Relaxed structures: Fd-3m YNi2(100) on Pmc21 AlGaN2(010) [wurtzite (10-10)]

3 cells of YNi2(100) on 5 of AlGaN2(010), with [011] along [001]; the film is strained by +4.3% and +1.3% in the plane and −2.6% along its normal. The learned potential PET-MAD placed the film on the substrate, for up to three pairs of terminations. DFT then relaxed up to 6 Å on each side of the interface, with the rest of the substrate held and the rest of the film rigid, and the same atoms of each slab alone.

The interface (40 Al, 40 Ga, 80 N, 42 Ni and 21 Y atoms), relaxed in r2SCAN+rVV10:
223
Lattice="0 5.0877 0 -15.7073 0 0 0 0 46.08" pbc="T T F"
N -12.566 1.965 6.829
N -9.424 1.965 6.829
N -6.283 1.965 6.829
N -3.141 1.965 6.829
N 0 1.965 6.829
Ga -12.566 0.17 7.043
Ga -9.425 0.17 7.043
Ga -6.283 0.17 7.043
Ga -3.142 0.17 7.043
Ga 0 0.17 7.043
Al -14.135 2.531 7.592
Al -10.994 2.531 7.592
Al -7.853 2.531 7.592
Al -4.711 2.531 7.592
Al -1.57 2.531 7.592
N -14.136 4.422 7.698
N -10.995 4.422 7.698
N -7.853 4.422 7.698
N -4.712 4.422 7.698
N -1.57 4.422 7.698
N -14.137 1.895 9.433
N -10.995 1.895 9.433
N -7.854 1.895 9.433
N -4.713 1.895 9.433
N -1.571 1.895 9.433
Al -14.136 0.012 9.517
Al -10.995 0.012 9.517
Al -7.854 0.012 9.517
Al -4.712 0.012 9.517
Al -1.571 0.012 9.517
N -12.566 4.499 10.343
N -9.425 4.499 10.343
N -6.283 4.499 10.343
N -3.142 4.499 10.343
N 0 4.499 10.343
Ga -12.566 2.53 10.361
Ga -9.425 2.53 10.361
Ga -6.283 2.53 10.361
Ga -3.142 2.53 10.361
Ga -0.001 2.53 10.361
Ga -12.566 0.002 12.201
Ga -9.424 0.002 12.201
Ga -6.283 0.002 12.201
Ga -3.142 0.002 12.201
Ga 0 0.002 12.201
N -12.566 1.963 12.23
N -9.424 1.963 12.23
N -6.283 1.963 12.23
N -3.142 1.963 12.23
N 0 1.963 12.23
Al -14.137 2.544 13.102
Al -10.995 2.544 13.102
Al -7.854 2.544 13.102
Al -4.712 2.544 13.102
Al -1.571 2.544 13.102
N -14.137 4.433 13.139
N -10.995 4.433 13.139
N -7.854 4.433 13.139
N -4.712 4.433 13.139
N -1.571 4.433 13.139
Al -14.137 0 14.904
Al -10.995 0 14.904
Al -7.854 0 14.904
Al -4.712 0 14.904
Al -1.571 0 14.904
N -14.137 1.889 14.867
N -10.995 1.889 14.867
N -7.854 1.889 14.867
N -4.712 1.889 14.867
N -1.571 1.889 14.867
Ga -12.566 2.546 15.805
Ga -9.424 2.546 15.805
Ga -6.283 2.546 15.805
Ga -3.142 2.546 15.805
Ga 0 2.546 15.805
N -12.566 4.507 15.776
N -9.424 4.507 15.776
N -6.283 4.507 15.776
N -3.142 4.507 15.776
N 0 4.507 15.776
Ga -12.566 0.002 17.636
Ga -9.424 0.002 17.636
Ga -6.283 0.002 17.636
Ga -3.142 0.002 17.636
Ga 0 0.002 17.636
N -12.566 1.963 17.665
N -9.424 1.963 17.665
N -6.283 1.963 17.665
N -3.142 1.963 17.665
N 0 1.963 17.665
Al -14.137 2.544 18.537
Al -10.995 2.544 18.537
Al -7.854 2.544 18.537
Al -4.712 2.544 18.537
Al -1.571 2.544 18.537
N -14.137 4.433 18.574
N -10.995 4.433 18.574
N -7.854 4.433 18.574
N -4.712 4.433 18.574
N -1.571 4.433 18.574
Al -14.137 0 20.339
Al -10.995 0 20.339
Al -7.854 0 20.339
Al -4.712 0 20.339
Al -1.571 0 20.339
N -14.137 1.889 20.302
N -10.995 1.889 20.302
N -7.854 1.889 20.302
N -4.712 1.889 20.302
N -1.571 1.889 20.302
Ga -12.566 2.546 21.24
Ga -9.424 2.546 21.24
Ga -6.283 2.546 21.24
Ga -3.142 2.546 21.24
Ga 0 2.546 21.24
N -12.566 4.507 21.211
N -9.424 4.507 21.211
N -6.283 4.507 21.211
N -3.142 4.507 21.211
N 0 4.507 21.211
Ga -9.424 0.014 23.029
Ga -12.591 0.012 23.054
Ga -6.257 0.012 23.054
Ga -3.142 0.011 23.06
Ga 0.001 0.011 23.06
N -12.569 1.967 23.108
N -9.424 1.962 23.105
N -6.28 1.966 23.107
N -3.136 1.966 23.103
N -0.005 1.965 23.103
N -10.995 4.427 23.929
N -7.853 4.428 23.929
Al -10.995 2.541 24
Al -7.854 2.542 24
Al -1.57 2.535 24.014
Al -14.146 2.553 24.001
Al -4.703 2.552 24
N -14.148 4.444 23.998
N -4.7 4.444 23.998
N -1.571 4.427 23.984
Al -10.977 0.017 25.628
Al -7.871 0.018 25.629
Al -1.57 5.087 25.71
Al -14.153 0.02 25.763
Al -4.695 0.02 25.763
N -14.155 1.906 25.757
N -10.982 1.895 25.786
N -7.866 1.896 25.785
N -4.694 1.906 25.757
N -1.571 1.889 25.8
N -12.561 4.527 26.616
N -6.287 4.527 26.617
N -15.702 4.55 26.738
N -9.424 4.549 26.65
N -3.146 4.55 26.737
Ga -12.599 2.488 26.822
Ga -6.25 2.487 26.822
Ga -15.684 2.502 26.87
Ga -9.424 2.505 26.919
Ga -3.164 2.502 26.87
Y -11.187 4.887 28.327
Y -7.663 4.88 28.328
Y -1.571 5.011 28.483
Y -14.253 4.638 28.892
Y -4.596 4.639 28.889
Ni -12.964 2.2 29.179
Ni -5.884 2.199 29.179
Ni -2.793 2.325 29.248
Ni -0.345 2.324 29.248
Ni -10.57 2.314 29.386
Ni -8.277 2.309 29.385
Y -9.425 4.825 30.699
Ni -12.032 3.564 30.943
Ni -6.815 3.562 30.943
Ni -1.569 3.607 30.937
Ni -12.022 0.934 30.971
Ni -6.825 0.932 30.971
Ni -1.569 0.977 31.008
Y -14.689 2.186 31.494
Y -4.157 2.186 31.492
Y -9.422 2.268 32.035
Ni -13.41 4.774 32.613
Ni -5.436 4.774 32.612
Ni -2.899 4.771 32.66
Ni -0.239 4.771 32.66
Ni -10.859 4.787 32.822
Ni -7.987 4.786 32.822
Y -12.207 2.245 33.487
Y -6.638 2.245 33.487
Y -1.57 2.25 33.453
Ni -14.658 0.972 34.369
Ni -9.422 0.972 34.369
Ni -4.187 0.972 34.369
Ni -14.659 3.515 34.369
Ni -9.423 3.515 34.369
Ni -4.187 3.515 34.369
Y -12.039 4.789 35.262
Y -6.803 4.789 35.262
Y -1.567 4.789 35.262
Ni -13.377 2.244 36.101
Ni -10.708 2.245 36.103
Ni -8.141 2.244 36.101
Ni -5.472 2.245 36.103
Ni -2.905 2.244 36.101
Ni -0.236 2.245 36.103
Y -14.656 4.787 36.934
Y -9.421 4.787 36.934
Y -4.185 4.787 36.934
Ni -12.038 0.995 37.752
Ni -6.803 0.995 37.752
Ni -1.567 0.995 37.752
Ni -12.04 3.49 37.753
Ni -6.804 3.49 37.753
Ni -1.568 3.49 37.753
Y -14.652 2.243 38.931
Y -9.416 2.243 38.931
Y -4.181 2.243 38.931
Ni -13.403 4.785 39.244
Ni -10.673 4.786 39.243
Ni -8.167 4.785 39.244
Ni -5.437 4.786 39.243
Ni -2.931 4.785 39.244
Ni -0.201 4.786 39.243

The strained slab of Fd-3m YNi2(100) alone (42 Ni and 21 Y atoms), relaxed in r2SCAN+rVV10:
63
Lattice="0 5.0877 0 -15.7073 0 0 0 0 24" pbc="T T F"
Y -6.794 4.946 6.547
Y -12.038 4.827 6.587
Y -1.574 4.868 6.57
Ni -8.136 2.255 7.546
Ni -5.463 2.258 7.548
Ni -13.37 2.238 7.553
Ni -10.697 2.231 7.556
Ni -0.234 2.246 7.551
Ni -2.909 2.257 7.553
Y -14.664 4.781 8.356
Y -9.397 4.779 8.359
Y -4.196 4.786 8.36
Ni -12.039 0.923 9.122
Ni -6.801 0.964 9.132
Ni -1.571 0.955 9.129
Ni -12.036 3.539 9.121
Ni -6.801 3.581 9.098
Ni -1.568 3.571 9.107
Y -14.655 2.237 10.057
Y -9.427 2.235 10.062
Y -4.181 2.24 10.065
Ni -13.338 4.785 10.901
Ni -10.742 4.785 10.902
Ni -8.099 4.791 10.903
Ni -5.506 4.792 10.903
Ni -2.863 4.79 10.902
Ni -0.269 4.79 10.9
Y -12.042 2.249 11.737
Y -6.804 2.254 11.73
Y -1.563 2.252 11.736
Ni -14.656 0.974 12.6
Ni -9.42 0.974 12.6
Ni -4.184 0.974 12.6
Ni -14.656 3.518 12.6
Ni -9.421 3.518 12.6
Ni -4.185 3.518 12.6
Y -12.036 4.792 13.493
Y -6.8 4.792 13.493
Y -1.565 4.792 13.493
Ni -13.374 2.247 14.333
Ni -10.705 2.247 14.334
Ni -8.139 2.247 14.333
Ni -5.469 2.247 14.334
Ni -2.903 2.247 14.333
Ni -0.234 2.247 14.334
Y -14.654 4.79 15.165
Y -9.418 4.79 15.165
Y -4.182 4.79 15.165
Ni -12.036 0.998 15.984
Ni -6.8 0.998 15.984
Ni -1.564 0.998 15.984
Ni -12.037 3.493 15.984
Ni -6.801 3.493 15.984
Ni -1.565 3.493 15.984
Y -14.649 2.245 17.162
Y -9.414 2.245 17.162
Y -4.178 2.245 17.162
Ni -13.4 4.787 17.476
Ni -10.671 4.788 17.474
Ni -8.165 4.787 17.476
Ni -5.435 4.788 17.474
Ni -2.929 4.787 17.476
Ni -0.199 4.788 17.474

The interface (40 Al, 40 Ga, 80 N, 42 Ni and 21 Y atoms), relaxed in r2SCAN+rVV10:
223
Lattice="0 5.0877 0 -15.7073 0 0 0 0 46.08" pbc="T T F"
N -12.566 1.965 6.548
N -9.424 1.965 6.548
N -6.283 1.965 6.548
N -3.141 1.965 6.548
N 0 1.965 6.548
Ga -12.566 0.17 6.761
Ga -9.425 0.17 6.761
Ga -6.283 0.17 6.761
Ga -3.142 0.17 6.761
Ga 0 0.17 6.761
Al -14.135 2.531 7.31
Al -10.994 2.531 7.31
Al -7.853 2.531 7.31
Al -4.711 2.531 7.31
Al -1.57 2.531 7.31
N -14.136 4.422 7.416
N -10.995 4.422 7.416
N -7.853 4.422 7.416
N -4.712 4.422 7.416
N -1.57 4.422 7.416
Al -14.136 0.012 9.236
Al -10.995 0.012 9.236
Al -7.854 0.012 9.236
Al -4.712 0.012 9.236
Al -1.571 0.012 9.236
N -14.137 1.895 9.152
N -10.995 1.895 9.152
N -7.854 1.895 9.152
N -4.713 1.895 9.152
N -1.571 1.895 9.152
Ga -12.566 2.53 10.079
Ga -9.425 2.53 10.079
Ga -6.283 2.53 10.079
Ga -3.142 2.53 10.079
Ga -0.001 2.53 10.079
N -12.566 4.499 10.061
N -9.425 4.499 10.061
N -6.283 4.499 10.061
N -3.142 4.499 10.061
N 0 4.499 10.061
Ga -12.566 0.002 11.919
Ga -9.424 0.002 11.919
Ga -6.283 0.002 11.919
Ga -3.142 0.002 11.919
Ga 0 0.002 11.919
N -12.566 1.963 11.948
N -9.424 1.963 11.948
N -6.283 1.963 11.948
N -3.142 1.963 11.948
N 0 1.963 11.948
Al -14.137 2.544 12.82
Al -10.995 2.544 12.82
Al -7.854 2.544 12.82
Al -4.712 2.544 12.82
Al -1.571 2.544 12.82
N -14.137 4.433 12.857
N -10.995 4.433 12.857
N -7.854 4.433 12.857
N -4.712 4.433 12.857
N -1.571 4.433 12.857
Al -14.137 0 14.623
Al -10.995 0 14.623
Al -7.854 0 14.623
Al -4.712 0 14.623
Al -1.571 0 14.623
N -14.137 1.889 14.585
N -10.995 1.889 14.585
N -7.854 1.889 14.585
N -4.712 1.889 14.585
N -1.571 1.889 14.585
Ga -12.566 2.546 15.524
Ga -9.424 2.546 15.524
Ga -6.283 2.546 15.524
Ga -3.142 2.546 15.524
Ga 0 2.546 15.524
N -12.566 4.507 15.495
N -9.424 4.507 15.495
N -6.283 4.507 15.495
N -3.142 4.507 15.495
N 0 4.507 15.495
Ga -12.566 0.002 17.354
Ga -9.424 0.002 17.354
Ga -6.283 0.002 17.354
Ga -3.142 0.002 17.354
Ga 0 0.002 17.354
N -12.566 1.963 17.383
N -9.424 1.963 17.383
N -6.283 1.963 17.383
N -3.142 1.963 17.383
N 0 1.963 17.383
Al -14.137 2.544 18.255
Al -10.995 2.544 18.255
Al -7.854 2.544 18.255
Al -4.712 2.544 18.255
Al -1.571 2.544 18.255
N -14.137 4.433 18.293
N -10.995 4.433 18.293
N -7.854 4.433 18.293
N -4.712 4.433 18.293
N -1.571 4.433 18.293
N -14.137 1.889 20.02
N -10.995 1.889 20.02
N -7.854 1.889 20.02
N -4.712 1.889 20.02
N -1.571 1.889 20.02
Al -14.137 0 20.058
Al -10.995 0 20.058
Al -7.854 0 20.058
Al -4.712 0 20.058
Al -1.571 0 20.058
N -12.566 4.507 20.93
N -9.424 4.507 20.93
N -6.283 4.507 20.93
N -3.142 4.507 20.93
N 0 4.507 20.93
Ga -12.566 2.546 20.959
Ga -9.424 2.546 20.959
Ga -6.283 2.546 20.959
Ga -3.142 2.546 20.959
Ga 0 2.546 20.959
Ga -15.687 0.005 22.774
Ga -9.444 0.005 22.774
Ga -6.254 0.002 22.785
Ga -3.169 0.002 22.785
N -15.691 1.961 22.807
N -12.565 1.963 22.83
N -9.44 1.96 22.806
N -6.268 1.96 22.814
N -3.156 1.96 22.814
Ga -12.565 5.085 22.816
Al -7.856 2.548 23.637
Al -1.568 2.548 23.637
N -7.853 4.426 23.644
N -1.571 4.426 23.644
Al -4.712 2.549 23.717
Al -14.134 2.551 23.7
Al -10.996 2.551 23.7
N -14.145 4.44 23.759
N -10.986 4.44 23.759
N -4.712 4.442 23.779
N -7.865 1.876 25.384
N -1.558 1.876 25.383
Al -7.849 5.086 25.373
Al -1.575 5.086 25.372
N -14.146 1.879 25.482
N -10.984 1.878 25.481
N -4.712 1.881 25.51
Al -14.181 5.065 25.567
Al -10.949 5.065 25.567
Al -4.711 5.062 25.619
Ga -6.33 2.536 26.389
Ga -3.093 2.537 26.388
Ga -9.407 2.571 26.369
Ga -0.016 2.57 26.368
N -12.565 4.495 26.388
N -9.327 4.512 26.395
N -6.354 4.502 26.377
N -3.068 4.503 26.377
N -0.096 4.512 26.395
Ga -12.565 2.5 26.455
Y -7.707 4.62 28.235
Y -1.709 4.619 28.234
Ni -13.918 2.094 28.514
Ni -11.2 2.095 28.511
Ni -8.689 2.071 28.617
Ni -0.72 2.07 28.619
Y -12.558 4.672 28.595
Ni -5.983 2.026 28.685
Ni -3.43 2.026 28.686
Ni -15.142 0.791 30.15
Ni -9.976 0.793 30.149
Ni -4.707 0.719 30.196
Ni -15.145 3.365 30.156
Ni -9.974 3.364 30.155
Ni -4.706 3.37 30.197
Y -12.559 2.108 30.85
Y -7.313 2.082 30.879
Y -2.098 2.082 30.879
Ni -13.864 4.62 31.8
Ni -11.254 4.621 31.8
Ni -8.668 4.616 31.81
Ni -6.01 4.603 31.843
Ni -3.402 4.603 31.843
Ni -0.744 4.616 31.811
Y -15.169 2.07 32.633
Y -9.948 2.07 32.633
Y -4.705 2.062 32.627
Ni -12.559 0.797 33.505
Ni -7.323 0.797 33.505
Ni -2.087 0.797 33.505
Ni -12.559 3.34 33.505
Ni -7.324 3.34 33.505
Ni -2.088 3.34 33.505
Y -15.178 4.615 34.384
Y -9.942 4.615 34.384
Y -4.707 4.615 34.384
Ni -13.872 2.07 35.227
Ni -11.253 2.07 35.225
Ni -8.636 2.07 35.227
Ni -6.018 2.07 35.225
Ni -3.401 2.07 35.227
Ni -0.782 2.07 35.225
Y -12.559 4.615 36.049
Y -7.323 4.615 36.049
Y -2.087 4.615 36.049
Ni -15.179 0.836 36.981
Ni -9.944 0.836 36.981
Ni -4.708 0.836 36.981
Ni -15.18 3.303 36.981
Ni -9.944 3.303 36.981
Ni -4.708 3.303 36.981
Y -12.559 2.07 37.776
Y -7.324 2.07 37.776
Y -2.088 2.07 37.776
Ni -13.861 4.615 38.55
Ni -8.625 4.615 38.55
Ni -3.389 4.615 38.55
Ni -11.268 4.615 38.551
Ni -6.032 4.615 38.551
Ni -0.796 4.615 38.551
Y -15.178 2.067 39.549
Y -9.943 2.067 39.549
Y -4.707 2.067 39.549

The strained slab of Fd-3m YNi2(100) alone (42 Ni and 21 Y atoms), relaxed in r2SCAN+rVV10:
63
Lattice="0 5.0877 0 -15.7073 0 0 0 0 24" pbc="T T F"
Ni -13.845 2.076 6.539
Ni -11.271 2.076 6.538
Ni -8.609 2.076 6.539
Ni -6.035 2.076 6.538
Ni -3.373 2.076 6.539
Ni -0.8 2.076 6.538
Y -12.558 4.621 6.824
Y -7.323 4.621 6.824
Y -2.087 4.621 6.824
Ni -15.176 0.779 8.031
Ni -9.94 0.779 8.031
Ni -4.705 0.779 8.031
Ni -15.176 3.374 8.031
Ni -9.94 3.374 8.031
Ni -4.705 3.374 8.031
Y -12.557 2.076 8.84
Y -7.321 2.076 8.84
Y -2.086 2.076 8.84
Ni -13.867 4.62 9.672
Ni -11.249 4.62 9.671
Ni -8.631 4.62 9.672
Ni -6.013 4.62 9.671
Ni -3.395 4.62 9.672
Ni -0.777 4.62 9.671
Y -15.175 2.078 10.54
Y -9.939 2.078 10.54
Y -4.703 2.078 10.54
Ni -12.558 0.804 11.415
Ni -7.322 0.804 11.415
Ni -2.086 0.804 11.415
Ni -12.559 3.347 11.415
Ni -7.323 3.347 11.415
Ni -2.087 3.347 11.415
Y -15.177 4.623 12.294
Y -9.941 4.623 12.294
Y -4.706 4.623 12.294
Ni -13.871 2.078 13.136
Ni -11.252 2.078 13.134
Ni -8.635 2.078 13.136
Ni -6.017 2.078 13.134
Ni -3.4 2.078 13.136
Ni -0.781 2.078 13.134
Y -12.558 4.622 13.958
Y -7.322 4.622 13.958
Y -2.087 4.622 13.958
Ni -15.178 0.844 14.89
Ni -9.943 0.844 14.89
Ni -4.707 0.844 14.89
Ni -15.179 3.311 14.89
Ni -9.943 3.311 14.89
Ni -4.707 3.311 14.89
Y -12.558 2.078 15.685
Y -7.323 2.078 15.685
Y -2.087 2.078 15.685
Ni -13.86 4.623 16.459
Ni -11.267 4.623 16.46
Ni -8.624 4.623 16.459
Ni -6.031 4.623 16.46
Ni -3.389 4.623 16.459
Ni -0.795 4.623 16.46
Y -15.178 2.075 17.458
Y -9.942 2.075 17.458
Y -4.706 2.075 17.458
